Relaxed structures from a DFT study of the gas-phase reaction Al(CH3)3 + Si(OH)(CH3)(OSiH3)2 → Al(OSi(CH3)(OSiH3)2)(CH3)2 + CH4; second reactant: a molecular model of a silanol beside a methyl, surface modeled: a low-k organosilicate

They can include metastable forms and fragments. Learned potentials proposed many of the starting structures.

The reactants' complex (1 Al, 4 C, 19 H, 3 O and 3 Si atoms, singlet), relaxed in ωB97X-D3(BJ):
30
pbc="F F F"
Al 1.982 0.461 -0.309
C 1.04 2.128 -0.802
H 0.6 2.084 -1.814
H 0.235 2.43 -0.108
H 1.756 2.969 -0.813
C 2.777 -0.606 -1.769
H 3.069 -1.625 -1.452
H 3.701 -0.132 -2.146
H 2.104 -0.709 -2.639
C 2.915 0.454 1.429
H 3.892 0.963 1.35
H 2.359 0.971 2.23
H 3.126 -0.57 1.787
C -0.731 0.518 2.332
H -0.116 -0.083 3.019
H -0.196 1.454 2.119
H -1.681 0.765 2.83
Si -1.055 -0.403 0.783
O 0.421 -0.751 0.047
H 0.524 -1.624 -0.349
O -1.974 0.447 -0.241
Si -2.183 0.788 -1.839
H -1.126 0.116 -2.636
H -3.512 0.265 -2.245
H -2.14 2.253 -2.04
O -1.728 -1.866 1.023
Si -3.194 -2.523 0.646
H -4.282 -1.734 1.276
H -3.375 -2.526 -0.828
H -3.208 -3.913 1.159
